Relaxed structures from a DFT study of a Si dangling bond (backed by three Si) near the interface of ZrO2/SiO2 on Si(001)

They can include metastable forms and reference structures, such as a clean host or a free molecule. Learned potentials proposed many of the starting structures, and made any amorphous part.

A periodic cell (H7O260Si244Zr66, charge +1), relaxed in HSE06:
577
Lattice="10.8885 10.8885 0 -10.8885 10.8885 0 1.0815 -0.3679 38.1182" pbc="T T T"
O -2.568 8.109 0.24
O -8.033 13.61 0.181
O 2.856 13.61 0.18
O -2.568 18.999 0.242
Si -1.425 9.261 0.286
Si -6.855 14.732 0.3
Si 4.034 14.732 0.3
Si -1.425 20.151 0.287
Si 1.595 1.722 0.43
Si 2.005 7.045 0.387
Si -6.784 9.384 0.45
Si 1.596 12.61 0.43
Si 2.006 17.934 0.387
Si -3.686 6.968 0.514
Si 4.104 9.384 0.45
Si -3.687 17.858 0.517
Si -1.71 3.569 0.639
Si -3.381 12.679 0.591
Si 7.507 12.68 0.59
Si -1.711 14.458 0.64
Si 0.244 8.14 1.565
Si -8.063 10.938 1.642
Si 2.826 10.938 1.642
Si 0.245 19.029 1.566
Si 3.025 5.454 1.732
Si -2.409 10.9 1.735
Si 8.479 10.901 1.735
Si -5.217 13.662 1.677
Si 5.672 13.663 1.677
Si 3.026 16.342 1.732
Si -2.581 5.38 1.822
Si -5.255 8.186 1.768
Si 5.632 8.189 1.771
Si -2.581 16.269 1.823
Si 0.101 2.754 1.872
Si 0.102 13.642 1.872
Si -1.104 6.789 3.014
Si -9.363 9.529 3.018
Si 1.525 9.528 3.017
Si -6.62 12.263 2.997
Si 4.27 12.264 2.996
Si -1.103 17.679 3.015
Si 1.557 4.153 3.084
Si -6.551 6.794 3.143
Si 4.335 6.795 3.145
Si -3.857 9.566 3.066
Si 7.031 9.571 3.069
Si 1.559 15.041 3.083
Si -1.109 1.289 3.211
Si -3.968 4.103 3.177
Si -1.107 12.175 3.21
Si -3.969 14.99 3.177
Si -7.981 8.185 4.403
Si -2.486 8.16 4.389
Si 2.906 8.186 4.405
Si -5.262 10.911 4.402
Si 5.627 10.917 4.405
Si -7.964 13.624 4.395
Si 2.927 13.624 4.395
Si -2.487 19.05 4.388
Si -2.544 2.706 4.456
Si 0.209 5.484 4.458
Si -10.637 10.831 4.513
Si 0.253 10.83 4.513
Si -2.543 13.592 4.454
Si 0.212 16.371 4.456
Si -5.25 5.462 4.554
Si 5.637 5.462 4.554
Si -1.162 4.089 5.792
Si 4.244 4.078 5.822
Si -3.836 6.832 5.821
Si 1.56 6.841 5.801
Si 7.052 6.832 5.819
Si -6.608 9.54 5.777
Si -1.156 9.492 5.814
Si 4.282 9.54 5.775
Si -3.912 12.248 5.797
Si -9.289 12.257 5.803
Si 1.604 12.254 5.802
Si 6.976 12.257 5.805
Si -1.159 14.975 5.788
Si 4.248 14.966 5.823
Si 1.564 17.729 5.798
Si -1.16 20.383 5.813
Si -2.529 10.883 7.13
Si 8.354 10.883 7.132
Si 0.212 13.612 7.145
Si 0.206 2.725 7.15
Si -2.502 5.448 7.186
Si 2.903 5.47 7.155
Si -5.233 8.187 7.154
Si 0.2 8.156 7.19
Si 5.656 8.189 7.151
Si -7.945 10.902 7.175
Si 2.951 10.902 7.176
Si -5.257 13.614 7.157
Si 5.633 13.625 7.171
Si -2.5 16.333 7.177
Si 2.904 16.354 7.154
Si 0.197 19.041 7.181
Si -1.185 1.364 8.492
Si -3.892 4.095 8.534
Si 1.55 4.114 8.509
Si -6.6 6.807 8.507
Si 4.29 6.809 8.506
Si -9.331 9.529 8.511
Si -3.867 9.545 8.517
Si 1.575 9.523 8.515
Si 7.018 9.543 8.519
Si -1.171 12.245 8.489
Si -6.586 12.265 8.539
Si 4.311 12.262 8.544
Si -3.893 14.968 8.512
Si 1.556 14.997 8.508
Si -1.153 6.802 8.564
Si -1.153 17.689 8.554
Si 0.179 10.871 9.841
Si 11.038 10.862 9.843
Si 2.944 2.783 9.856
Si 0.204 5.44 9.914
Si 5.646 5.448 9.873
Si -5.253 5.465 9.906
Si -7.958 8.168 9.866
Si -2.528 8.189 9.905
Si 2.952 8.177 9.882
Si 8.353 8.168 9.893
Si -5.2 10.913 9.883
Si 5.689 10.907 9.893
Si -2.537 13.596 9.864
Si 8.34 13.595 9.884
Si 2.95 13.667 9.856
Si 0.2 16.32 9.902
Si 1.524 1.396 11.082
Si 1.563 12.265 11.099
Si -1.219 4.094 11.226
Si 1.585 6.815 11.243
Si 6.98 6.81 11.244
Si -6.569 9.544 11.191
Si 4.354 9.528 11.226
Si -1.208 14.966 11.222
Si 1.572 17.698 11.235
Si 4.308 4.114 11.279
Si -3.901 6.844 11.27
Si -1.162 9.534 11.274
Si 9.686 9.533 11.277
Si -3.863 12.248 11.292
Si 7.019 12.242 11.313
Si 4.313 14.983 11.295
Si -7.973 10.958 12.396
Si 2.968 10.97 12.428
Si 0.153 2.658 12.468
Si 0.171 13.536 12.458
Si -2.564 5.466 12.621
Si 2.971 5.517 12.635
Si 0.229 8.174 12.606
Si -2.561 16.342 12.598
Si 2.941 16.376 12.62
Si 0.186 19.04 12.583
Si -5.283 8.221 12.694
Si 5.679 8.173 12.663
Si 8.318 10.838 12.723
Si -2.524 10.873 12.688
Si -5.195 13.642 12.652
Si 5.669 13.61 12.69
Si 1.543 4.03 13.728
Si -9.264 9.584 13.749
Si 1.52 14.916 13.746
Si 1.674 9.602 13.774
Si -6.619 12.228 13.882
Si -1.13 6.795 13.957
Si -1.093 12.211 13.965
Si 4.272 12.197 13.962
Si 9.773 12.198 13.953
Si -1.174 17.693 13.958
Si 4.254 6.918 14.086
Si -3.88 15.009 14.062
Si 7.01 14.993 14.065
Si 4.233 17.747 14.084
Si -3.757 9.476 14.18
Si 7.001 9.469 14.185
Si -5.851 10.229 14.793
Si 2.605 2.501 15.111
Si 0.062 5.154 15.107
Si 2.619 13.401 15.111
Si 0.033 16.061 15.096
Si 0.542 0.166 15.191
Si -2.165 2.948 15.234
Si -7.694 8.678 15.211
Si 0.566 11.062 15.199
Si -2.174 13.844 15.228
Si 3.281 8.774 15.253
Si 5.098 10.399 15.262
Si -5.032 5.74 15.365
Si 5.849 5.762 15.36
Si -2.602 7.786 15.522
Si 8.24 7.838 15.507
O 1.561 1.365 15.616
O 1.56 12.276 15.636
O -1.045 4.068 15.689
O -1.062 14.967 15.691
O -3.836 6.769 15.78
O 7.06 6.758 15.802
H 0.838 5.781 16.197
H 0.817 16.689 16.181
O 3.045 3.289 16.45
O 3.04 14.213 16.45
O 0.32 10.238 16.594
O -2.723 13.077 16.559
O 8.178 13.076 16.568
O 0.317 21.126 16.592
O -8.374 8.685 16.714
O 2.499 8.657 16.718
H 5.38 10.828 16.661
O 5.126 5.391 16.768
O 5.131 16.298 16.779
O -1.966 8.068 17.003
O -1.97 18.979 16.987
Si 1.299 9.367 17.575
Si 1.29 20.259 17.577
O -4.41 14.43 17.949
O 6.484 14.443 17.936
Si 2.587 3.373 18.007
O -0.827 5.922 18.048
Si 2.582 14.276 18.003
O -0.848 16.813 18.039
O 1.074 3.986 18.122
Si -3.021 13.608 18.064
Si 7.868 13.613 18.067
O 1.07 14.892 18.123
Si 5.321 4.642 18.181
Si 5.32 15.534 18.186
Si -1.093 18.4 18.24
O 0.354 19.128 18.239
Si -1.078 7.506 18.262
O 0.353 8.253 18.259
O -1.657 3.491 18.529
O -1.659 14.376 18.523
O -8.235 12.782 18.622
O 2.646 12.798 18.62
O 3.83 4.196 18.665
Si -0.377 4.5 18.706
O -8.918 10.265 18.73
O 1.977 10.272 18.725
O 3.829 15.093 18.669
Si -0.386 15.396 18.698
O -3.409 12.399 19.033
O 7.47 12.416 19.045
O -4.947 5.564 19.362
O 5.937 5.564 19.356
Si -8.83 11.644 19.587
Si 2.059 11.651 19.578
O -1.852 7.76 19.683
O -1.852 18.659 19.671
O 0.556 1.243 19.966
O 0.555 12.132 19.962
O -4.244 10.107 20.051
O 6.642 10.115 20.052
O -0.166 4.732 20.276
Si -3.358 11.453 20.334
Si 7.528 11.459 20.336
O -0.178 15.629 20.269
O -1.771 11.145 20.533
O 9.117 11.151 20.528
Si -4.51 5.207 20.885
O -7.951 11.473 20.922
O 2.938 11.483 20.915
Si -4.514 16.095 20.88
Si -0.504 1.028 21.144
Si -0.501 11.915 21.142
O -3.063 4.559 21.153
O -3.068 15.447 21.15
Si -1.683 8.007 21.287
Si -1.685 18.897 21.277
Zr -4.912 8.826 21.386
Zr 5.974 8.828 21.379
O -5.606 15.062 21.518
O 5.286 15.062 21.521
O -4.526 6.676 21.581
O 6.358 6.676 21.576
O -0.506 8.959 21.659
O -3.824 12.118 21.72
O 7.067 12.121 21.725
O -0.507 19.847 21.655
O 3.256 5.771 21.767
O 3.258 16.661 21.767
Zr -1.169 4.474 21.901
Zr -1.172 15.363 21.896
O -0.859 2.418 21.96
O -6.754 8.245 21.958
O 4.135 8.245 21.962
O -0.858 13.306 21.957
O -1.564 6.601 22.135
O -3.029 8.589 22.086
O 7.857 8.59 22.076
O -1.568 17.49 22.125
O 2.861 3.161 22.244
O 2.861 14.052 22.242
Si 3.897 4.381 22.288
O 1.548 7.691 22.261
Si 3.898 15.271 22.288
O 1.548 18.579 22.259
O 0.149 0.286 22.43
O 0.155 11.176 22.427
Si 3.019 7.196 22.477
Si 3.019 18.086 22.476
O -5.513 10.298 22.671
O 5.378 10.297 22.669
Zr -7.742 11.931 22.846
Zr 3.145 11.933 22.838
O 0.395 4.807 23.238
Zr 0.692 9.235 23.217
O 0.394 15.697 23.234
Zr 0.69 20.121 23.215
Zr -3.307 6.653 23.414
O -8.305 9.969 23.373
O 2.585 9.972 23.371
Zr -3.308 17.543 23.408
Zr -4.306 11.764 23.624
Zr 6.581 11.763 23.625
O -6.005 12.841 23.683
O 4.881 12.839 23.681
O 1.604 1.825 23.819
O 1.605 12.716 23.818
O 3.859 4.606 23.94
O -4.418 5.04 23.942
O 3.859 15.495 23.94
O -4.418 15.929 23.94
O -2.033 4.89 24.022
O -2.033 15.78 24.017
Zr -0.455 1.552 24.062
O 3.35 7.221 24.142
O -5.004 7.636 24.139
O 5.885 7.636 24.138
Zr -0.454 12.442 24.058
O -2.475 12.904 24.098
O 8.414 12.902 24.102
O 3.35 18.111 24.141
Zr -6.454 9.222 24.244
Zr 4.435 9.221 24.241
Zr 1.854 3.839 24.259
Zr 1.853 14.729 24.256
Zr -0.464 6.038 24.836
O 0.574 7.846 24.782
Zr -0.465 16.927 24.833
O 0.573 18.734 24.781
O -2.163 7.459 24.878
O -0.247 10.634 24.852
O 10.642 10.632 24.854
O -2.165 18.347 24.874
O -4.655 10.176 24.992
O 6.233 10.175 24.993
Zr 5.035 5.95 25.103
Zr -3.376 14.528 25.145
Zr 7.511 14.526 25.147
Zr 5.034 16.837 25.104
O -7.175 11.214 25.191
O 3.713 11.213 25.194
O 0.117 3.083 25.36
O 0.116 13.972 25.357
O 1.38 5.493 25.559
O -4.308 12.59 25.631
O 6.578 12.59 25.631
O 1.379 16.382 25.557
Zr -6.348 13.097 25.833
Zr 4.537 13.095 25.831
O 2.716 3.029 25.996
O 2.714 13.919 25.995
Zr 2.142 7.323 26.141
O -7.178 8.774 26.144
O 3.71 8.773 26.143
O -5.296 14.918 26.054
O 5.591 14.917 26.056
Zr 2.14 18.211 26.14
O -4.186 6.286 26.453
O 6.702 6.286 26.453
O 3.756 6.039 26.637
O -2.282 9.778 26.635
O 8.604 9.778 26.634
O 3.754 16.928 26.637
O -1.104 6.014 26.711
O -1.105 16.904 26.708
Zr -2.583 7.596 26.891
Zr 8.305 7.596 26.888
Zr -0.365 10.434 26.921
Zr 10.522 10.432 26.921
Zr -4.076 10.665 26.875
Zr 6.81 10.664 26.875
O 1.476 0.794 27.005
O -2.896 3.763 27.044
O 1.287 9.139 27.012
Zr -7.858 10.475 27.041
Zr 3.031 10.475 27.041
O 1.477 11.683 27.005
O -2.895 14.652 27.042
O 1.287 20.027 27.012
O -0.951 1.474 27.169
O -0.95 12.364 27.169
Zr 0.942 2.737 27.266
Zr 0.942 13.626 27.264
O -6.171 11.788 27.466
O 4.716 11.789 27.467
O -4.389 8.844 27.701
O 6.498 8.844 27.701
Zr -4.383 4.925 28.023
Zr -4.382 15.813 28.021
O -0.906 7.954 28.139
O -0.905 18.844 28.136
O 1.898 6.879 28.192
O 1.896 17.767 28.191
O -0.493 3.937 28.332
O -3.62 12.039 28.309
O 7.268 12.039 28.31
O -0.493 14.827 28.331
O 2.258 3.769 28.454
Zr -1.993 13.391 28.546
Zr 8.894 13.389 28.546
O 2.257 14.657 28.453
Zr 3.364 5.478 28.64
O -5.968 14.565 28.594
O 4.92 14.567 28.597
Zr 3.363 16.366 28.64
O -2.855 6.195 28.676
O -2.854 17.084 28.674
Zr -0.924 5.886 28.884
Zr -0.923 16.776 28.882
O -5.679 6.403 28.987
O 5.211 6.402 28.987
O -8.088 9.693 29.02
O 2.801 9.693 29.021
O -0.261 10.347 29.019
O 10.627 10.347 29.02
Zr 0.838 8.529 29.13
Zr 0.838 19.418 29.13
Zr -5.279 12.778 29.354
Zr 5.608 12.778 29.354
O 0.892 1.889 29.53
Zr -5.102 8.337 29.546
Zr 5.787 8.336 29.546
O 0.89 12.779 29.531
O -3.584 14.359 29.563
O 7.305 14.358 29.563
O -5.477 10.502 29.808
O 5.411 10.502 29.808
O -7.156 12.408 30.038
O 3.731 12.408 30.039
O 0.163 6.969 30.263
O 0.162 17.859 30.263
Zr 2.345 2.971 30.362
O -1.646 12.751 30.436
O 9.244 12.751 30.436
Zr 2.344 13.86 30.361
O 2.875 5.112 30.521
O 2.873 16.001 30.52
O -3.497 8.233 30.554
O 7.391 8.232 30.554
Zr -7.273 10.37 30.678
Zr 3.616 10.37 30.678
Zr -0.001 11.382 30.753
Zr 10.888 11.382 30.753
O -1.33 4.641 30.937
O -1.33 15.529 30.937
O 0.927 9.376 31.044
O 0.929 20.265 31.044
O -6.444 8.497 31.073
O 4.445 8.497 31.074
O -5.033 13.388 31.42
O 5.856 13.387 31.42
Zr -2.963 14.143 31.572
Zr 7.925 14.143 31.572
O 1.952 0.879 31.776
O 1.952 11.767 31.776
O 1.072 3.696 31.855
O 1.072 14.584 31.856
Si -3.171 8.429 32.122
Si 7.718 8.429 32.122
O 3.53 3.408 32.225
Si -0.295 4.507 32.157
O 3.53 14.297 32.224
Si -0.295 15.396 32.157
O -3.805 4.943 32.271
Zr 0.28 7.899 32.325
O -3.804 15.831 32.273
Zr 0.28 18.788 32.325
O 2.43 7.227 32.436
O -1.706 7.88 32.381
O 2.43 18.115 32.436
O -1.706 18.769 32.382
O -3.425 9.972 32.505
O 7.464 9.972 32.505
O -1.006 10.985 32.457
O 9.883 10.985 32.457
Zr 2.532 5.198 32.64
Zr 2.532 16.086 32.64
Si -6.051 13.497 32.689
Si 4.837 13.497 32.688
O 0.356 5.838 32.782
O -3.054 12.615 32.817
O 7.835 12.615 32.817
O 0.357 16.727 32.781
O -4.357 7.603 32.947
O 6.532 7.603 32.948
O -7.684 9.858 32.875
O 3.204 9.857 32.876
Si -2.472 11.149 33.111
Si 8.417 11.148 33.111
O -6.635 12.024 33.065
O 4.252 12.024 33.064
O 4.755 5.966 33.16
Zr -6.809 7.979 33.156
Zr 4.079 7.979 33.156
Si -8.144 11.383 33.162
Si 2.744 11.382 33.162
O 4.755 16.854 33.159
O -1.085 3.612 33.288
Si -4.489 5.957 33.29
Si 6.399 5.957 33.291
O -1.085 14.501 33.29
O -5.455 14.198 34.037
O 5.433 14.198 34.036
O 0.302 8.721 34.133
O 0.301 19.609 34.133
O 1.927 0.797 34.487
O 1.926 11.686 34.487
O 2.435 5.231 34.6
O 2.435 16.12 34.6
O -3.682 5.847 34.703
O -2.615 10.97 34.734
O 8.273 10.969 34.734
O -3.682 16.736 34.704
Si -0.882 3.446 34.938
Si -0.883 14.336 34.94
O 3.421 7.634 35.01
O 3.421 18.523 35.01
O 0.637 2.889 35.3
O 0.637 13.778 35.301
O 3.496 2.527 35.534
O -1.245 4.911 35.508
O -1.621 7.463 35.452
O -2.073 13.398 35.46
O 3.496 13.416 35.534
O 8.816 13.397 35.459
O -1.246 15.8 35.51
O -1.621 18.352 35.453
Si 1.967 1.946 35.637
Si 2.448 6.473 35.631
Si -0.132 8.141 35.566
Si 1.966 12.835 35.637
Si -5.769 13.677 35.562
Si 5.119 13.677 35.562
Si 2.448 17.362 35.631
Si -0.132 19.03 35.566
Si -2.394 6.059 35.677
O -4.671 12.465 35.708
O 6.218 12.465 35.707
Si -2.395 16.949 35.679
Si -3.06 12.14 35.752
Si 7.828 12.14 35.751
O 0.946 6.998 35.933
O 0.946 17.887 35.933
O -0.086 9.216 36.814
O -5.451 14.672 36.82
O 5.438 14.672 36.819
O -0.086 20.105 36.815
O 1.884 1.242 37.097
O 2.876 5.902 37.093
O 1.884 12.13 37.096
O 2.876 16.791 37.093
O -3.025 6.001 37.174
O -3.026 16.892 37.176
O -2.731 11.682 37.257
O 8.157 11.682 37.257
H -0.147 3.629 37.43
H -5.054 9.592 37.361
H 5.834 9.591 37.361
H -0.147 14.517 37.431
O -6.788 7.888 38.097
O 4.101 7.888 38.097
